Relaxed surfaces of ZrPd2 (I4/mmm)

Miller indices refer to the conventional cell with roughly a = 3.4 Å, c = 8.6 Å. A slab's termination, or an adsorbate's site, needn't be the most stable one. Unless it was free, the lattice is the bulk crystal's, which may come from another functional.

A (110) slab (12 Pd and 6 Zr atoms), relaxed in r2SCAN:
18
Lattice="4.8692 0 0 -2.4346 4.344 0 0 0 27.173" pbc="T T F"
Zr 0 0 7.556
Pd 2.435 1.394 7.606
Pd 0 2.95 7.606
Zr 2.435 0 9.949
Pd 0 1.392 9.901
Pd 2.435 2.952 9.901
Zr 0 0 12.372
Pd 2.435 1.416 12.362
Pd 0 2.928 12.362
Zr 2.435 0 14.801
Pd 0 1.416 14.811
Pd 2.435 2.928 14.811
Zr 0 0 17.224
Pd 2.435 1.392 17.272
Pd 0 2.952 17.272
Zr 2.435 0 19.617
Pd 0 1.394 19.567
Pd 2.435 2.95 19.567

A (001) slab (8 Pd and 4 Zr atoms), relaxed in r2SCAN:
12
Lattice="3.443 0 0 0 3.443 0 0 0 30.8541" pbc="T T F"
Pd 0 0 7.537
Zr 1.722 1.722 8.968
Pd 0 0 10.357
Pd 1.722 1.722 11.832
Zr 0 0 13.258
Pd 1.722 1.722 14.661
Pd 0 0 16.193
Zr 1.722 1.722 17.596
Pd 0 0 19.022
Pd 1.722 1.722 20.497
Zr 0 0 21.886
Pd 1.722 1.722 23.318

A (112) slab (14 Pd and 7 Zr atoms), relaxed in r2SCAN:
21
Lattice="4.8692 0 0 0 4.9797 0 0 0 29.1225" pbc="T T F"
Pd 0 2.468 7.749
Zr 2.435 3.84 8.258
Pd 0 4.965 8.956
Pd 2.435 1.413 9.497
Zr 0 2.58 10.36
Pd 2.435 3.883 10.933
Pd 0 0.164 11.785
Zr 2.435 1.419 12.424
Pd 0 2.628 13.144
Pd 2.435 3.974 13.848
Zr 0 0.219 14.561
Pd 2.435 1.443 15.275
Pd 0 2.789 15.979
Zr 2.435 3.998 16.699
Pd 0 0.273 17.337
Pd 2.435 1.534 18.19
Zr 0 2.836 18.763
Pd 2.435 4.004 19.625
Pd 0 0.451 20.167
Zr 2.435 1.577 20.864
Pd 0 2.949 21.373

A (103) slab (14 Pd and 7 Zr atoms), relaxed in r2SCAN:
21
Lattice="3.443 0 0 -1.7215 6.7485 0 0 0 28.354" pbc="T T F"
Pd 0 3.653 7.538
Pd 1.721 5.999 7.593
Zr 1.721 1.541 7.661
Pd 0 1.132 9.706
Pd 1.721 3.398 9.766
Zr 0 5.603 9.76
Pd 1.721 5.214 11.917
Pd 1.721 0.754 11.969
Zr 0 2.978 11.973
Zr 0 0.323 14.177
Pd 1.721 2.544 14.154
Pd 0 4.85 14.2
Pd 0 2.18 16.437
Zr 1.721 4.416 16.381
Pd 0 6.64 16.385
Zr 1.722 1.791 18.594
Pd 0 3.996 18.588
Pd 1.722 6.262 18.648
Zr 0 5.852 20.693
Pd 0 1.394 20.761
Pd 1.722 3.741 20.816
